Relaxed structures: P6/mmm ZrB2(10-11) on R-3m Bi4Te3(10-11)

9 cells of ZrB2(10-11) on 2 of Bi4Te3(10-11), with [1-543] along [1-210]; the film is strained by +1.9% and −2.2% in the plane and +0.2% along its normal. The learned potential PET-MAD placed the film on the substrate, for up to three pairs of terminations. DFT then relaxed up to 6 Å on each side of the interface, with the rest of the substrate held and the rest of the film rigid, and the same atoms of each slab alone.

The interface (108 B, 48 Bi, 36 Te and 54 Zr atoms), relaxed in r2SCAN+rVV10:
246
Lattice="-8.9078 0 0 -2.2269 -14.2819 0 0 0 50.4" pbc="T T F"
Te -6.688 -5.812 7.222
Te -2.234 -5.812 7.222
Bi -8.912 -4.21 8.296
Bi -4.458 -4.21 8.296
Bi -8.912 -10.325 9.152
Bi -4.458 -10.325 9.152
Te -6.685 -1.741 9.473
Te -2.231 -1.741 9.473
Bi -6.681 -8.414 9.98
Bi -2.227 -8.414 9.98
Bi -6.689 -14.108 10.515
Bi -2.236 -14.108 10.515
Te -8.908 -5.352 11.064
Te -4.454 -5.352 11.064
Te -8.913 -12.113 11.611
Te -4.459 -12.113 11.611
Bi -6.68 -3.451 12.069
Bi -2.226 -3.451 12.069
Bi -6.68 -9.479 12.842
Bi -2.226 -9.479 12.842
Te -8.908 -1.389 13.271
Te -4.454 -1.389 13.271
Bi -8.908 -7.654 13.838
Bi -4.454 -7.654 13.838
Bi -8.908 -13.556 14.371
Bi -4.454 -13.556 14.371
Te -6.681 -4.962 14.885
Te -2.227 -4.962 14.885
Te -6.681 -11.75 15.499
Te -2.227 -11.75 15.499
Bi -8.908 -3.157 16.013
Bi -4.454 -3.157 16.013
Bi -8.908 -9.059 16.547
Bi -4.454 -9.059 16.547
Te -6.681 -1.042 17.113
Te -2.227 -1.042 17.113
Bi -6.681 -7.307 17.679
Bi -2.227 -7.307 17.679
Bi -6.681 -13.209 18.213
Bi -2.227 -13.209 18.213
Te -8.908 -4.615 18.727
Te -4.454 -4.615 18.727
Te -8.908 -11.403 19.34
Te -4.454 -11.403 19.34
Bi -6.681 -2.809 19.855
Bi -2.227 -2.809 19.855
Bi -6.681 -8.711 20.388
Bi -2.227 -8.711 20.388
Te -8.908 -0.695 20.954
Te -4.454 -0.695 20.954
Bi -8.908 -6.959 21.521
Bi -4.454 -6.959 21.521
Bi -8.908 -12.862 22.054
Bi -4.454 -12.862 22.054
Te -6.681 -4.268 22.568
Te -2.227 -4.268 22.568
Te -6.681 -11.056 23.182
Te -2.227 -11.056 23.182
Bi -8.908 -2.462 23.696
Bi -4.454 -2.462 23.696
Bi -8.908 -8.364 24.23
Bi -4.454 -8.364 24.23
Te -6.681 -0.347 24.796
Te -2.227 -0.347 24.796
Bi -6.655 -6.478 25.241
Bi -2.226 -6.632 25.295
Bi -6.606 -12.374 25.847
Bi -2.253 -12.417 25.83
Te -9.021 -4.029 26.187
Te -4.538 -3.899 26.297
Te -8.897 -10.645 26.739
Te -4.412 -10.491 26.756
Bi -6.884 -2.415 27.296
Bi -6.809 -7.671 28.024
Te -0.625 -1.192 29.193
Bi -10.071 -12.912 29.46
Bi -3.565 -7.378 29.523
Bi -6.001 -5.188 29.514
Bi -2.992 -3.228 29.539
Bi -4.303 -12.624 29.568
Bi -9.312 -4.899 29.599
Te -9.673 -8.765 29.833
Te -5.236 -0.738 29.818
Te -6.707 -10.495 29.853
B -3.823 -8.054 31.837
B -5.816 -1.736 31.823
B -4.558 -12.806 31.922
B -7.294 -11.265 31.889
B -10.021 -9.672 31.872
B -6.541 -6.45 31.875
B -9.264 -4.872 31.929
B -3.077 -3.286 31.899
B -8.506 -0.086 31.902
Zr -0.779 -2.292 32.038
Zr -8.462 -13.405 32.136
Zr -2.272 -11.826 32.138
Zr -4.968 -10.215 32.143
Zr -7.695 -8.637 32.11
Zr -1.507 -7.015 32.111
Zr -4.228 -5.454 32.105
Zr -6.983 -3.89 32.14
Zr -3.464 -0.689 32.106
B -7.416 -1.371 32.441
B -3.423 -14.057 32.517
B -6.172 -12.481 32.518
B -8.893 -10.905 32.489
B -2.711 -9.316 32.473
B -5.432 -7.703 32.451
B -8.127 -6.137 32.494
B -1.967 -4.537 32.54
B -4.7 -2.954 32.478
B -6.696 -13.474 33.939
B -9.423 -11.877 33.942
B -5.957 -8.704 33.925
B -8.673 -7.123 33.934
B -5.225 -3.939 33.929
B -7.945 -2.355 33.922
B -1.738 -0.785 33.936
B -3.231 -10.288 33.95
B -2.5 -5.529 33.951
Zr -10.602 -14.109 34.345
Zr -4.413 -12.528 34.325
Zr -7.137 -10.935 34.316
Zr -9.86 -9.348 34.306
Zr -3.679 -7.762 34.294
Zr -6.394 -6.17 34.318
Zr -9.122 -4.595 34.316
Zr -2.935 -3.006 34.307
Zr -5.66 -1.411 34.291
B -8.323 -13.177 34.645
B -2.134 -11.584 34.649
B -4.858 -9.998 34.64
B -7.58 -8.415 34.634
B -1.396 -6.828 34.638
B -4.122 -5.239 34.64
B -6.844 -3.652 34.634
B -0.65 -2.066 34.635
B -3.372 -0.486 34.634
B -8.848 -14.162 36.124
B -2.664 -12.572 36.124
B -5.388 -10.985 36.122
B -8.11 -9.402 36.118
B -1.923 -7.814 36.116
B -4.645 -6.226 36.12
B -7.368 -4.64 36.119
B -1.183 -3.055 36.115
B -3.905 -1.466 36.115
Zr -6.57 -13.227 36.472
Zr -9.291 -11.636 36.475
Zr -3.107 -10.048 36.471
Zr -5.829 -8.463 36.471
Zr -8.551 -6.879 36.475
Zr -2.367 -5.289 36.473
Zr -5.089 -3.698 36.469
Zr -7.807 -2.118 36.469
Zr -1.622 -0.532 36.473
B -10.472 -13.864 36.836
B -4.286 -12.278 36.836
B -7.008 -10.691 36.836
B -9.73 -9.104 36.836
B -3.544 -7.517 36.836
B -6.266 -5.93 36.836
B -8.988 -4.343 36.836
B -2.802 -2.756 36.836
B -5.524 -1.17 36.836
B -4.817 -13.266 38.285
B -7.539 -11.679 38.285
B -10.26 -10.092 38.285
B -4.074 -8.505 38.285
B -6.796 -6.918 38.285
B -9.518 -5.331 38.285
B -3.332 -3.745 38.285
B -6.054 -2.158 38.285
B -8.776 -0.571 38.285
Zr -8.713 -13.899 38.641
Zr -2.527 -12.312 38.641
Zr -5.249 -10.725 38.641
Zr -7.97 -9.139 38.641
Zr -1.784 -7.552 38.641
Zr -4.506 -5.965 38.641
Zr -7.228 -4.378 38.641
Zr -1.042 -2.791 38.641
Zr -3.764 -1.204 38.641
B -6.432 -12.963 38.996
B -9.154 -11.376 38.996
B -2.968 -9.789 38.996
B -5.69 -8.202 38.996
B -8.412 -6.615 38.996
B -2.226 -5.029 38.996
B -4.948 -3.442 38.996
B -7.669 -1.855 38.996
B -1.483 -0.268 38.996
B -6.957 -13.947 40.467
B -9.679 -12.36 40.467
B -3.493 -10.773 40.467
B -6.215 -9.186 40.467
B -8.937 -7.599 40.467
B -2.751 -6.012 40.467
B -5.473 -4.426 40.467
B -8.194 -2.839 40.467
B -2.008 -1.252 40.467
Zr -4.675 -13.007 40.777
Zr -7.396 -11.42 40.777
Zr -10.118 -9.834 40.777
Zr -3.932 -8.247 40.777
Zr -6.654 -6.66 40.777
Zr -9.376 -5.073 40.777
Zr -3.19 -3.486 40.777
Zr -5.912 -1.899 40.777
Zr -8.634 -0.312 40.777
B -8.579 -13.652 41.17
B -2.393 -12.066 41.17
B -5.115 -10.479 41.17
B -7.837 -8.892 41.17
B -1.651 -7.305 41.17
B -4.373 -5.718 41.17
B -7.094 -4.131 41.17
B -0.908 -2.544 41.17
B -3.63 -0.958 41.17
B -2.934 -13.088 42.719
B -5.656 -11.501 42.719
B -8.377 -9.914 42.719
B -2.192 -8.327 42.719
B -4.913 -6.74 42.719
B -7.635 -5.153 42.719
B -1.449 -3.566 42.719
B -4.171 -1.98 42.719
B -6.893 -0.393 42.719
Zr -6.835 -13.717 42.954
Zr -9.557 -12.13 42.954
Zr -3.371 -10.543 42.954
Zr -6.093 -8.956 42.954
Zr -8.814 -7.369 42.954
Zr -2.628 -5.782 42.954
Zr -5.35 -4.196 42.954
Zr -8.072 -2.609 42.954
Zr -1.886 -1.022 42.954
B -4.584 -12.83 43.198
B -7.306 -11.243 43.198
B -10.027 -9.656 43.198
B -3.841 -8.069 43.198
B -6.563 -6.482 43.198
B -9.285 -4.895 43.198
B -3.099 -3.308 43.198
B -5.821 -1.722 43.198
B -8.543 -0.135 43.198

The slab of R-3m Bi4Te3(10-11) alone (48 Bi and 36 Te atoms), relaxed in r2SCAN+rVV10:
84
Lattice="-8.9078 0 0 -2.2269 -14.2819 0 0 0 38.4" pbc="T T F"
Te -6.688 -5.812 7.39
Te -2.234 -5.812 7.39
Bi -8.912 -4.21 8.465
Bi -4.458 -4.21 8.465
Bi -8.912 -10.325 9.321
Bi -4.458 -10.325 9.321
Te -6.685 -1.741 9.642
Te -2.231 -1.741 9.642
Bi -6.681 -8.414 10.148
Bi -2.227 -8.414 10.148
Bi -6.689 -14.108 10.683
Bi -2.236 -14.108 10.683
Te -8.908 -5.352 11.232
Te -4.454 -5.352 11.232
Te -8.913 -12.113 11.779
Te -4.459 -12.113 11.779
Bi -6.68 -3.451 12.237
Bi -2.226 -3.451 12.237
Bi -6.68 -9.479 13.01
Bi -2.226 -9.479 13.01
Te -8.908 -1.389 13.44
Te -4.454 -1.389 13.44
Bi -8.908 -7.654 14.006
Bi -4.454 -7.654 14.006
Bi -8.908 -13.556 14.54
Bi -4.454 -13.556 14.54
Te -6.681 -4.962 15.054
Te -2.227 -4.962 15.054
Te -6.681 -11.75 15.667
Te -2.227 -11.75 15.667
Bi -8.908 -3.157 16.181
Bi -4.454 -3.157 16.181
Bi -8.908 -9.059 16.715
Bi -4.454 -9.059 16.715
Te -6.681 -1.042 17.281
Te -2.227 -1.042 17.281
Bi -6.681 -7.307 17.848
Bi -2.227 -7.307 17.848
Bi -6.681 -13.209 18.381
Bi -2.227 -13.209 18.381
Te -8.908 -4.615 18.895
Te -4.454 -4.615 18.895
Te -8.908 -11.403 19.509
Te -4.454 -11.403 19.509
Bi -6.681 -2.809 20.023
Bi -2.227 -2.809 20.023
Bi -6.681 -8.711 20.557
Bi -2.227 -8.711 20.557
Te -8.908 -0.695 21.123
Te -4.454 -0.695 21.123
Bi -8.908 -6.959 21.689
Bi -4.454 -6.959 21.689
Bi -8.908 -12.862 22.223
Bi -4.454 -12.862 22.223
Te -6.681 -4.268 22.737
Te -2.227 -4.268 22.737
Te -6.681 -11.056 23.35
Te -2.227 -11.056 23.35
Bi -8.908 -2.462 23.864
Bi -4.454 -2.462 23.864
Bi -8.908 -8.364 24.398
Bi -4.454 -8.364 24.398
Te -6.681 -0.347 24.964
Te -2.227 -0.347 24.964
Bi -6.681 -6.518 25.383
Bi -2.227 -6.518 25.383
Bi -6.682 -12.517 26.186
Bi -2.228 -12.517 26.186
Te -8.908 -3.871 26.675
Te -4.454 -3.87 26.675
Te -8.909 -10.63 27.18
Te -4.455 -10.63 27.18
Bi -6.687 -1.855 27.648
Bi -2.233 -1.853 27.648
Bi -6.678 -7.562 28.264
Bi -2.224 -7.562 28.264
Te -6.684 -14.223 28.799
Te -2.23 -14.223 28.799
Bi -8.904 -5.699 29.147
Bi -4.451 -5.698 29.147
Bi -8.915 -11.825 29.916
Bi -4.462 -11.826 29.915
Te -6.687 -10.21 30.988
Te -2.234 -10.211 30.988

The strained slab of P6/mmm ZrB2(10-11) alone (108 B and 54 Zr atoms), relaxed in r2SCAN+rVV10:
162
Lattice="-8.9078 0 0 -2.2269 -14.2819 0 0 0 25.6" pbc="T T F"
B -10.673 -14.258 7.16
B -4.487 -12.671 7.16
B -7.208 -11.084 7.16
B -9.93 -9.497 7.16
B -3.744 -7.91 7.159
B -6.466 -6.323 7.16
B -9.188 -4.736 7.16
B -3.002 -3.149 7.16
B -5.724 -1.563 7.16
Zr -8.43 -13.404 7.356
Zr -2.244 -11.817 7.356
Zr -4.966 -10.231 7.356
Zr -7.688 -8.644 7.356
Zr -1.502 -7.057 7.356
Zr -4.224 -5.47 7.356
Zr -6.946 -3.883 7.356
Zr -0.759 -2.296 7.356
Zr -3.481 -0.709 7.356
B -3.416 -14.006 7.679
B -6.137 -12.419 7.679
B -8.859 -10.832 7.679
B -2.674 -9.245 7.679
B -5.395 -7.658 7.679
B -8.117 -6.071 7.679
B -1.931 -4.484 7.679
B -4.653 -2.898 7.679
B -7.375 -1.311 7.679
B -6.689 -13.462 9.157
B -9.411 -11.875 9.157
B -3.225 -10.289 9.157
B -5.947 -8.702 9.157
B -8.668 -7.115 9.157
B -2.482 -5.528 9.157
B -5.204 -3.941 9.157
B -7.926 -2.354 9.157
B -1.74 -0.767 9.157
Zr -10.596 -14.104 9.575
Zr -4.41 -12.517 9.575
Zr -7.132 -10.93 9.575
Zr -9.854 -9.343 9.575
Zr -3.668 -7.756 9.575
Zr -6.39 -6.169 9.575
Zr -9.112 -4.582 9.575
Zr -2.926 -2.995 9.575
Zr -5.648 -1.409 9.575
B -8.312 -13.169 9.875
B -2.126 -11.582 9.875
B -4.848 -9.995 9.875
B -7.57 -8.409 9.875
B -1.383 -6.822 9.875
B -4.105 -5.235 9.875
B -6.827 -3.648 9.875
B -0.641 -2.061 9.875
B -3.363 -0.474 9.875
B -8.841 -14.156 11.361
B -2.655 -12.569 11.361
B -5.377 -10.982 11.361
B -8.099 -9.395 11.361
B -1.913 -7.808 11.361
B -4.635 -6.221 11.361
B -7.357 -4.635 11.361
B -1.171 -3.048 11.361
B -3.893 -1.461 11.361
Zr -6.563 -13.224 11.714
Zr -9.285 -11.637 11.714
Zr -3.099 -10.05 11.714
Zr -5.821 -8.463 11.714
Zr -8.542 -6.877 11.714
Zr -2.357 -5.29 11.714
Zr -5.078 -3.703 11.714
Zr -7.8 -2.116 11.714
Zr -1.614 -0.529 11.714
B -10.462 -13.861 12.078
B -4.276 -12.274 12.078
B -6.998 -10.687 12.078
B -9.72 -9.1 12.078
B -3.534 -7.513 12.078
B -6.256 -5.926 12.078
B -8.978 -4.34 12.078
B -2.792 -2.753 12.078
B -5.513 -1.166 12.078
B -4.807 -13.262 13.527
B -7.528 -11.675 13.527
B -10.25 -10.088 13.527
B -4.064 -8.501 13.527
B -6.786 -6.915 13.527
B -9.508 -5.328 13.527
B -3.322 -3.741 13.527
B -6.044 -2.154 13.527
B -8.766 -0.567 13.527
Zr -8.703 -13.895 13.882
Zr -2.517 -12.309 13.882
Zr -5.238 -10.722 13.882
Zr -7.96 -9.135 13.882
Zr -1.774 -7.548 13.882
Zr -4.496 -5.961 13.882
Zr -7.218 -4.374 13.882
Zr -1.032 -2.787 13.882
Zr -3.754 -1.2 13.882
B -6.422 -12.959 14.238
B -9.144 -11.372 14.238
B -2.958 -9.785 14.238
B -5.68 -8.198 14.238
B -8.401 -6.612 14.238
B -2.216 -5.025 14.238
B -4.937 -3.438 14.238
B -7.659 -1.851 14.238
B -1.473 -0.264 14.238
B -6.947 -13.943 15.708
B -9.669 -12.356 15.708
B -3.483 -10.769 15.708
B -6.205 -9.183 15.708
B -8.926 -7.596 15.708
B -2.74 -6.009 15.708
B -5.462 -4.422 15.708
B -8.184 -2.835 15.708
B -1.998 -1.248 15.708
Zr -4.664 -13.004 16.018
Zr -7.386 -11.417 16.018
Zr -10.108 -9.83 16.018
Zr -3.922 -8.243 16.018
Zr -6.644 -6.656 16.018
Zr -9.366 -5.069 16.018
Zr -3.18 -3.482 16.018
Zr -5.901 -1.895 16.018
Zr -8.623 -0.309 16.018
B -8.569 -13.649 16.412
B -2.383 -12.062 16.412
B -5.105 -10.475 16.412
B -7.827 -8.888 16.412
B -1.641 -7.301 16.412
B -4.362 -5.715 16.412
B -7.084 -4.128 16.412
B -0.898 -2.541 16.412
B -3.62 -0.954 16.412
B -2.924 -13.084 17.96
B -5.645 -11.497 17.96
B -8.367 -9.91 17.96
B -2.181 -8.323 17.96
B -4.903 -6.737 17.96
B -7.625 -5.15 17.96
B -1.439 -3.563 17.96
B -4.161 -1.976 17.96
B -6.883 -0.389 17.96
Zr -6.825 -13.713 18.196
Zr -9.546 -12.126 18.196
Zr -3.361 -10.539 18.196
Zr -6.082 -8.953 18.196
Zr -8.804 -7.366 18.196
Zr -2.618 -5.779 18.196
Zr -5.34 -4.192 18.196
Zr -8.062 -2.605 18.196
Zr -1.876 -1.018 18.196
B -4.574 -12.826 18.44
B -7.295 -11.239 18.44
B -10.017 -9.652 18.44
B -3.831 -8.065 18.44
B -6.553 -6.478 18.44
B -9.275 -4.891 18.44
B -3.089 -3.305 18.44
B -5.811 -1.718 18.44
B -8.533 -0.131 18.44
